Relaxed structures from a DFT study of interstitial H near the interface of amorphous HfO2 on amorphous SiO2

They can include metastable forms and reference structures, such as a clean host or a free molecule. Learned potentials proposed many of the starting structures, and made any amorphous part.

A periodic cell (HHf40O150Si35, net moment 1 μB), relaxed in HSE06:
226
Lattice="11 0 0 0 11 0 0 0 24.3671" pbc="T T T"
O 7.009 3.663 0.062
Si 7.981 2.363 0.178
Hf 8.034 7.33 0.179
Hf 3.328 10.775 0.199
O 1.202 3.267 0.557
O 0.816 8.743 0.586
O 7.023 1.243 0.921
Hf 4.334 7.599 0.882
O 9.298 2.791 1.06
Hf 10.545 4.631 1.146
O 6.243 8.035 1.223
O 1.662 0.273 1.278
O 9.012 8.71 1.422
Hf 10.841 10.426 1.382
O 8.757 5.811 1.463
Hf 7.266 10.083 1.475
O 3.989 0.91 1.844
O 3.478 9.296 1.832
O 9.024 0.141 1.994
Hf 2.242 2.129 2.054
O 0.641 5.872 2.288
O 3.403 6.715 2.435
O 4.15 3.362 2.517
Hf 5.656 1.967 2.684
O 0.174 1.405 2.91
O 5.814 10.816 2.909
O 7.382 2.993 2.959
O 0.21 9.154 3.001
Hf 9.248 1.892 3.097
O 9.855 4.085 3.205
Hf 1.593 7.607 3.174
Hf 7.898 4.955 3.265
O 7.538 9.199 3.332
O 1.546 3.474 3.416
Hf 9.34 8.354 3.436
O 5.926 5.535 3.458
Hf 3.702 10.474 3.451
Hf 3.992 5.102 3.639
O 2.554 1.033 3.907
Hf 0.381 4.989 4.318
O 8.382 6.747 4.33
O 8.177 0.611 4.384
O 10.912 7.116 4.403
O 2.758 8.746 4.412
O 5.402 1.684 4.64
O 2.177 5.994 4.582
Hf 6.618 10.191 4.827
Hf 1.132 1.99 4.979
O 10.011 2.313 5.175
O 4.616 10.22 5.198
O 3.91 3.894 5.325
O 7.649 4.388 5.409
Hf 6.607 6.264 5.45
O 6.088 8.264 5.401
O 9.315 9.122 5.355
O 4.464 6.317 5.467
O 0.304 0.172 5.697
O 1.292 3.887 5.82
O 10.173 5.292 6.018
Hf 4.087 8.347 5.998
Hf 9.215 0.309 6.075
Hf 9.82 7.294 6.215
Hf 4.472 2.215 6.325
Hf 9.074 3.606 6.543
O 2.452 1.653 6.611
Hf 2.791 5.169 6.551
O 7.278 10.613 6.73
O 8.009 6.769 7.028
O 8.376 1.813 7.142
O 0.485 8.04 7.123
Hf 0.858 10.083 7.23
O 2.812 9.677 7.352
O 4.896 0.572 7.549
O 3.272 7.027 7.482
O 5.926 2.887 7.612
H 6.1 9.093 7.644
O 5.203 8.774 7.826
O 9.843 10.324 7.776
O 3.436 3.705 7.948
O 0.037 3.051 8.023
O 1.288 5.543 8.003
Hf 6.786 1.01 8.244
O 5.773 5.749 8.227
Hf 1.849 2.273 8.484
O 8.822 4.259 8.453
O 0.946 0.456 8.696
Hf 1.712 7.426 8.762
Hf 7.774 6.014 8.915
Hf 4.006 10.417 8.97
Hf 10.842 4.654 9.212
O 9.781 6.506 9.235
Hf 5.122 4.004 9.259
Hf 4.897 7.333 9.388
O 3.342 1.3 9.538
O 8.447 1.112 9.643
O 3.258 8.532 9.615
O 0.461 8.937 9.589
O 6.09 10.414 9.564
Hf 10.129 10.805 9.736
O 6.935 7.619 9.769
O 3.779 5.823 10.002
O 5.984 2.189 10.067
O 6.916 4.598 10.206
O 1.405 3.564 10.279
O 1.077 6.283 10.467
Hf 8.003 2.901 10.591
O 9.081 9.278 10.646
O 9.859 3.716 10.871
Hf 10.422 7.666 10.874
O 4.002 3.656 11.04
Hf 7.073 9.345 10.991
O 10.846 0.926 11.14
O 5.137 8.323 11.319
O 3.937 10.599 11.277
Hf 4.212 1.691 11.432
Hf 2.581 5.074 11.483
Hf 0.287 2.641 11.882
O 8.968 6.652 11.878
Si 4.204 9.316 12.222
O 7.319 10.887 12.15
O 2.377 1.898 12.361
O 7.888 2.415 12.45
O 0.366 7.862 12.568
O 5.458 1.583 12.934
O 1.028 4.372 12.975
O 3.479 5.918 13.036
O 7.268 8.211 12.978
O 2.925 8.732 13.008
Si 7.016 1.182 13.056
Si 8.4 7.051 13.309
O 5.225 9.74 13.438
O 0.32 1.974 13.779
Si 1.826 1.439 13.851
O 1.874 10.862 13.973
O 7.714 5.854 14.139
Si 0.061 7.598 14.117
Si 6.184 8.668 14.16
O 9.65 4.169 14.286
O 9.459 7.79 14.289
Si 0.244 4.566 14.436
Si 4.329 6.053 14.393
O 5.376 7.312 14.427
Si 2.272 9.375 14.361
O 7.473 0.89 14.575
O 5.066 4.621 14.616
O 0.43 6.145 14.67
O 2.799 2.117 14.92
O 0.962 8.645 14.934
Si 8.402 4.778 15.145
O 7.084 9.37 15.304
O 3.356 9.375 15.549
O 7.224 3.822 15.746
O 0.716 3.896 15.825
O 3.493 6.309 15.773
Si 7.704 10.836 15.752
Si 5.609 3.912 15.973
O 4.954 2.456 16.273
O 9.251 10.9 16.251
Si 3.407 2.006 16.41
O 9.107 5.503 16.399
O 0.333 1.452 16.849
O 3.117 0.54 16.991
Si 3.368 9.963 17.048
O 6.883 0.266 17.064
Si 0.912 2.964 17.125
O 5.074 4.812 17.228
Si 4.225 6.203 17.222
O 2.514 2.956 17.371
Si 10.04 0.666 17.453
O 5.358 7.327 17.471
O 4.813 9.815 17.658
Si 8.963 5.738 17.981
O 2.393 9.094 17.99
O 9.174 1.816 18.226
Si 6.186 10.37 18.189
O 7.668 6.579 18.282
O 3.117 6.498 18.363
O 0.181 3.471 18.483
O 10.243 6.547 18.513
Si 6.464 7.525 18.63
O 7.02 9.043 18.586
O 10.42 10.599 18.61
O 8.739 4.341 18.742
Si 9.703 3.106 19.063
Si 2.619 7.892 19.06
O 5.963 0.28 19.482
O 1.236 7.614 19.774
Si 10.694 7.239 19.894
O 5.912 7.114 20.094
Si 9.904 10.213 20.101
O 3.669 8.39 20.201
O 9.883 8.606 20.213
O 8.425 10.784 20.383
Si 7.017 0.512 20.665
O 9.658 2.874 20.675
O 7.193 2.096 20.801
O 10.477 6.183 21.105
Si 4.726 7.55 21.102
O 10.893 10.892 21.189
Si 8.343 2.859 21.632
O 3.923 6.276 21.686
O 7.795 4.325 22.01
O 6.351 10.931 22
O 5.41 8.473 22.264
Si 0.423 0.34 22.639
O 0.984 1.874 22.585
O 0.998 7.534 22.639
O 5.189 4.226 22.652
Si 10.647 6.583 22.669
O 2.584 4.114 22.759
Si 3.864 5.141 22.857
O 8.532 2.046 23.037
Si 6.151 9.714 23.004
O 1.723 10.292 22.959
Si 6.671 4.622 23.152
O 9.393 7.43 23.157
Si 1.96 2.811 23.501
O 6.755 6.145 23.592
Si 1.584 8.693 23.558
O 10.783 5.332 23.689
O 3.181 8.619 23.835
O 7.511 9.333 23.791
O 10.453 0.044 23.863
O 3.094 1.804 24.077
O 3.916 5.922 24.259
O 5.271 10.276 24.258

A periodic cell (HHf80O300Si70, charge +1), relaxed in HSE06:
451
Lattice="11 11 0 -11 11 0 0 0 24.3671" pbc="T T T"
O 7.015 14.645 0.07
O -3.962 14.67 0.086
Hf -2.966 18.351 0.105
Hf -3.019 7.354 0.163
Hf 3.385 10.791 0.214
Si -3.015 13.345 0.18
Si 8.03 13.379 0.183
Hf -7.785 10.76 0.284
O 0.786 19.627 0.435
O 1.14 3.302 0.553
O 1.213 14.282 0.552
O 0.949 8.769 0.767
Hf -6.71 7.605 0.884
Hf 4.357 7.591 0.911
O -3.985 12.23 0.926
O 7.116 12.244 0.958
O -1.674 2.829 1.089
Hf -0.431 4.667 1.132
O -1.697 13.778 1.063
Hf -0.411 15.616 1.122
O -4.811 8.017 1.232
O 6.275 8.056 1.198
Hf -0.218 21.225 1.181
O -9.516 11.292 1.328
O 1.756 11.314 1.344
O -2.045 8.667 1.446
O -2.281 16.809 1.406
O -1.963 19.723 1.378
O -2.322 5.806 1.494
Hf -3.746 10.071 1.51
Hf 7.306 10.103 1.465
Hf -0.102 10.537 1.508
O 3.596 9.352 1.832
O 4.081 11.962 1.84
O -7.662 9.266 1.884
O -7.091 11.862 1.905
O -2.002 11.127 2.007
O 9.177 11.169 2.019
Hf 2.345 13.191 2.033
Hf -8.753 13.21 2.095
O 0.578 5.998 2.248
O 0.625 16.871 2.282
O -6.739 14.316 2.436
O 3.393 6.75 2.46
O 4.189 14.416 2.529
O 3.438 17.701 2.474
Hf -5.34 12.901 2.696
Hf 5.709 12.991 2.706
O -5.232 10.759 2.923
O 5.882 10.843 2.916
O 0.116 12.305 2.907
O -3.639 13.983 2.942
O 0.21 20.079 2.92
O 7.452 14.015 3.013
Hf -1.701 1.917 3.124
O 0.322 1.872 3.111
Hf 1.558 7.69 3.127
O 0.142 9.207 3.067
Hf -1.793 12.88 3.109
Hf -3.162 15.949 3.086
O 1.954 3.935 3.178
O -1.141 4.168 3.243
O -1.222 15.128 3.187
Hf 1.634 18.611 3.224
Hf -3.067 4.99 3.25
O 7.573 9.186 3.284
Hf -1.703 8.325 3.445
O -3.497 9.167 3.361
O 1.456 14.447 3.361
Hf -1.651 19.296 3.42
Hf -7.352 10.465 3.517
Hf 3.75 10.527 3.452
O -5.077 16.477 3.517
Hf 3.828 4.994 3.569
O -4.991 5.508 3.653
Hf 4.038 16.129 3.695
O 2.585 12.094 3.885
O -8.452 12.089 3.97
O -2.716 17.66 4.201
Hf 0.445 5.045 4.279
Hf 0.35 15.977 4.296
O -2.662 6.697 4.357
O -0.098 7.133 4.392
O 2.75 8.828 4.376
O -2.859 11.604 4.375
O 8.206 11.596 4.375
O -0.109 18.097 4.418
O -8.284 8.756 4.48
O 5.377 12.712 4.625
O 2.175 16.966 4.577
O 2.174 6.097 4.65
O -5.618 12.657 4.654
Hf 6.673 10.151 4.81
Hf -4.393 10.149 4.872
Hf 1.111 12.976 4.952
Hf 1.081 1.894 5.108
O -1.022 13.33 5.136
O -1.036 2.276 5.243
O -6.385 10.186 5.229
O 4.674 10.21 5.181
O -7.072 14.918 5.32
O 3.858 14.887 5.307
O -1.737 20.055 5.329
O 6.103 8.221 5.373
O -1.703 9.1 5.361
O -3.415 15.423 5.356
O -3.329 4.455 5.466
O 4.474 6.324 5.519
O -4.884 8.203 5.474
Hf -4.479 17.25 5.479
O 4.482 17.29 5.561
O 1.311 3.842 5.682
Hf -4.439 6.26 5.712
O 0.288 11.178 5.659
O -10.734 11.131 5.792
O 1.248 14.869 5.788
O -0.777 5.298 6.01
Hf 4.048 8.37 5.977
O -0.864 16.274 5.987
Hf -6.906 8.373 6.138
Hf -1.801 11.322 6.071
Hf 9.167 11.343 6.13
Hf -1.133 7.301 6.226
Hf -1.183 18.271 6.234
Hf -6.535 13.215 6.346
Hf 4.429 13.215 6.32
Hf -2.004 14.622 6.497
Hf -1.886 3.638 6.583
Hf 2.802 5.187 6.557
O 2.414 12.641 6.599
Hf 2.721 16.15 6.562
O -3.694 10.64 6.712
O 7.251 10.634 6.714
O -8.543 12.645 6.678
O -3.026 17.756 6.984
O -2.921 6.802 7.068
O 0.514 8.066 7.119
O -2.623 12.824 7.139
O 0.433 19.012 7.145
Hf 0.876 10.112 7.193
O 8.333 12.855 7.169
O 2.83 9.686 7.298
O -8.27 9.709 7.398
O 3.131 18.011 7.421
Hf 0.771 21.039 7.376
O 3.27 7.041 7.486
O -6.108 11.566 7.545
O 4.876 11.585 7.534
H 6.092 9.12 7.622
O -5.074 13.885 7.612
O 5.886 13.912 7.577
O 5.198 8.783 7.79
O -1.129 10.343 7.762
O 9.741 10.332 7.826
O 3.432 3.717 7.946
O -5.944 8.744 7.901
O 3.411 14.69 7.922
O 0.06 3.092 7.974
O 1.292 5.545 7.977
O 0.019 14.016 8.033
O 1.24 16.501 8.009
O -5.146 5.792 8.073
Hf -4.221 11.969 8.234
O -5.234 16.754 8.181
Hf 6.742 12.055 8.256
O -2.193 15.279 8.401
Hf 1.856 2.252 8.543
O -2.169 4.261 8.499
Hf 1.828 13.269 8.495
O 0.989 11.423 8.695
Hf 1.699 7.427 8.767
O -10.164 11.509 8.764
Hf 1.692 18.397 8.794
Hf -3.24 17.02 8.9
Hf -3.185 6.054 8.955
Hf -6.966 10.337 8.958
Hf 3.991 10.427 8.961
Hf -0.136 4.653 9.227
O -1.17 6.517 9.221
Hf 5.11 15.032 9.227
Hf -0.198 15.631 9.199
O -1.238 17.512 9.213
Hf -5.882 15 9.258
Hf 4.882 7.339 9.357
Hf -6.08 7.378 9.351
O -7.658 12.272 9.53
O 3.348 12.31 9.531
O 0.433 19.955 9.537
O 3.246 8.546 9.588
O 0.466 8.926 9.609
O -4.896 10.44 9.587
O 6.064 10.434 9.556
O -2.553 12.098 9.645
O 6.915 7.632 9.742
O -7.803 8.473 9.677
Hf -0.858 10.796 9.73
O 8.421 12.169 9.658
O -4.047 7.619 9.797
Hf 10.043 10.87 9.791
O 3.799 16.791 9.903
O 3.793 5.824 10.008
O 5.984 13.229 10.026
O -5.03 13.196 10.072
O -4.126 4.651 10.183
O -4.084 15.602 10.179
O 1.396 3.547 10.295
O 1.394 14.566 10.268
O 1.093 6.259 10.455
O 1.061 17.282 10.478
O 9.047 9.284 10.645
Hf -3.028 13.875 10.597
Hf 7.996 13.964 10.587
O -1.898 9.278 10.661
O -1.132 3.731 10.888
Hf -0.568 7.659 10.888
O -1.173 14.707 10.856
Hf -0.6 18.689 10.856
Hf 7.037 9.349 10.993
Hf -3.916 9.36 10.987
O -7.01 14.646 11.032
O 4.003 14.659 11.01
O -0.125 11.943 11.102
O -0.231 0.927 11.237
O -5.858 8.342 11.291
O 5.114 8.325 11.298
O -7.09 10.585 11.278
O 3.921 10.603 11.266
Hf -6.797 12.668 11.418
Hf 4.188 12.698 11.429
Hf 2.597 16.082 11.448
Hf 2.593 5.075 11.496
O -2.05 6.618 11.824
Hf 0.284 2.644 11.931
Hf 0.271 13.659 11.872
O -2.032 17.665 11.867
O 7.324 10.906 12.128
Si -6.8 9.304 12.218
Si 4.186 9.318 12.21
O -3.656 10.882 12.172
O -8.629 12.906 12.369
O 2.373 12.909 12.359
O 7.873 13.447 12.436
O -3.132 13.416 12.459
O 0.345 18.935 12.539
O 0.391 7.748 12.578
O -3.723 8.19 12.946
O -5.553 12.558 12.923
O 5.455 12.589 12.909
O 1.052 15.38 12.941
O 1.009 4.379 13.022
O 3.487 5.937 13.033
O 7.255 8.214 12.963
O -8.056 8.704 13.034
O 2.904 8.735 12.988
Si 7.017 12.2 13.037
O 3.5 16.896 13.014
Si -3.992 12.173 13.068
Si -2.615 7.003 13.263
Si -2.598 18.068 13.298
O -5.766 9.725 13.425
O 5.223 9.744 13.412
O 0.348 1.97 13.827
Si 1.801 12.437 13.839
O 0.301 12.987 13.761
O 1.817 10.856 13.92
Si -9.144 12.436 13.873
O -9.06 10.86 13.982
O -3.301 5.794 14.074
Si 0.054 7.549 14.133
Si -4.801 8.646 14.132
O -3.278 16.875 14.133
Si 0.063 18.636 14.089
O -1.552 7.727 14.249
Si 6.186 8.688 14.155
O -1.333 15.196 14.218
Si 2.229 9.381 14.331
O -1.54 18.812 14.276
O -1.345 4.168 14.416
Si 4.331 6.076 14.396
O -5.599 7.282 14.379
Si -8.699 9.367 14.383
Si 0.26 15.592 14.395
Si 4.347 17.031 14.378
Si 0.256 4.554 14.507
O 5.372 7.342 14.455
O -3.54 11.893 14.59
O 7.473 11.91 14.558
O 5.05 15.584 14.624
O -5.914 15.653 14.598
O 0.446 17.173 14.608
O 0.437 6.131 14.762
O 0.923 8.651 14.911
O -8.158 13.105 14.936
O 2.773 13.081 14.927
O 0.967 19.662 14.928
Si -2.572 15.782 15.107
Si -2.639 4.803 15.183
O -3.908 9.348 15.277
O 7.112 9.397 15.274
O 3.318 9.396 15.509
O -7.633 9.348 15.592
Si 7.775 10.85 15.715
O -3.749 14.837 15.715
O -3.797 3.815 15.773
O 3.472 6.306 15.765
Si -3.351 10.824 15.761
O 0.717 14.92 15.788
O 3.553 17.333 15.774
O 0.76 3.876 15.882
Si -5.359 14.947 15.951
Si 5.583 14.872 15.988
O 9.346 10.929 16.141
O -5.982 13.484 16.247
O -1.827 10.891 16.326
O 4.921 13.413 16.283
O -2.063 5.666 16.423
Si -7.509 13 16.409
Si 3.363 12.984 16.425
O -1.84 16.453 16.375
O 0.257 12.486 16.827
O 0.438 1.405 16.864
Si 3.394 9.966 17.011
O -4.269 11.227 17.018
O -7.706 11.53 17.009
O 3.042 11.527 17.02
Si -7.611 9.939 17.091
O 7.058 11.252 17.093
Si 0.866 13.988 17.096
Si 0.996 2.924 17.159
Si 4.17 6.187 17.229
O -5.903 15.847 17.204
O 5.036 15.754 17.246
Si 4.328 17.22 17.204
O 2.599 2.929 17.388
O -5.395 7.202 17.375
Si 10.109 11.631 17.401
O 2.464 13.95 17.365
O 4.904 9.914 17.457
Si -1.009 11.696 17.478
O 5.208 7.38 17.559
O -6.216 9.635 17.787
Si -2.108 16.736 17.933
Si -2 5.754 18.026
O 2.501 9.055 17.987
O -8.668 9.16 18.029
Si 6.239 10.372 18.144
O -3.458 17.543 18.075
O -1.733 1.77 18.217
Si -4.836 10.307 18.194
O -1.892 12.845 18.229
O 3.039 6.414 18.368
O 0.117 14.514 18.441
O 3.276 17.63 18.354
O 0.282 3.402 18.535
O -0.657 6.511 18.502
O -3.896 9.036 18.53
O 10.418 10.506 18.526
O -0.888 17.602 18.494
O -2.165 4.286 18.65
O -3.205 6.564 18.65
Si 6.417 7.499 18.622
O 6.984 9.011 18.605
Si -4.456 7.519 18.652
O -0.577 10.677 18.664
O -2.326 15.373 18.759
Si -1.222 3.065 19.052
Si 2.658 7.851 19.061
Si -1.348 14.138 19.05
Si 2.605 18.934 19.065
O 5.984 11.279 19.436
O -5.028 11.215 19.494
O 1.217 18.482 19.665
O 1.273 7.674 19.811
Si -0.264 7.255 19.88
Si -0.334 18.213 19.866
Si 9.933 10.203 20.043
O 5.982 7.046 20.12
O -5.192 7.232 20.057
Si -1.092 10.219 20.134
O 3.747 8.325 20.177
O -1.105 8.61 20.17
O -7.467 8.443 20.307
O 8.457 10.778 20.337
O -1.066 19.607 20.253
O -2.576 10.765 20.449
Si 7.046 11.501 20.616
O -1.324 2.882 20.671
Si -3.995 11.487 20.685
O -1.36 13.883 20.663
O -3.82 13.075 20.797
O 7.222 13.082 20.793
O -0.485 6.229 21.119
Si 4.784 7.504 21.113
Si -6.341 7.603 21.117
O -0.556 17.143 21.068
O -0.048 21.939 21.073
O -0.109 10.845 21.267
Si -2.639 2.858 21.622
Si -2.67 13.84 21.624
O 3.961 6.253 21.722
O 3.927 17.282 21.694
O 6.382 10.912 21.948
O -3.217 4.312 22.006
O -4.686 10.953 22.03
O -3.218 15.304 22.011
O -5.627 8.489 22.29
O 5.446 8.458 22.267
O 1.034 18.494 22.507
O 0.99 1.864 22.589
Si -10.573 11.33 22.555
O 1 12.855 22.607
Si -0.334 17.562 22.619
Si -0.387 6.643 22.68
Si 0.435 11.321 22.699
O 2.577 15.121 22.748
O -5.813 15.188 22.698
O 5.176 15.213 22.672
O 2.584 4.104 22.795
O 0.959 7.591 22.753
Si 3.874 5.121 22.894
O -9.283 10.28 22.916
Si 3.861 16.146 22.858
Si -4.929 9.747 23.037
Si 6.178 9.722 22.976
O 1.746 10.293 23.049
O -2.475 13.03 23.036
O 8.574 13.068 23.043
O -1.66 7.475 23.141
O -1.568 18.433 23.127
Si -4.336 4.602 23.154
Si -4.326 15.602 23.161
Si 1.604 19.652 23.437
Si 1.926 2.813 23.53
Si 1.971 13.817 23.496
O -4.26 6.122 23.599
O -4.241 17.136 23.573
O -0.279 5.381 23.696
Si 1.612 8.704 23.675
O 10.4 10.97 23.717
O -0.197 16.337 23.674
O -7.83 8.614 23.824
O -3.568 9.354 23.832
O 7.542 9.35 23.77
O 3.222 8.612 23.868
O -0.504 11.045 23.953
O 3.116 12.845 24.113
O 5.321 10.329 24.224
O -7.978 12.816 24.195
O 3.933 5.905 24.297
O -5.84 10.296 24.273
O 3.895 16.922 24.268
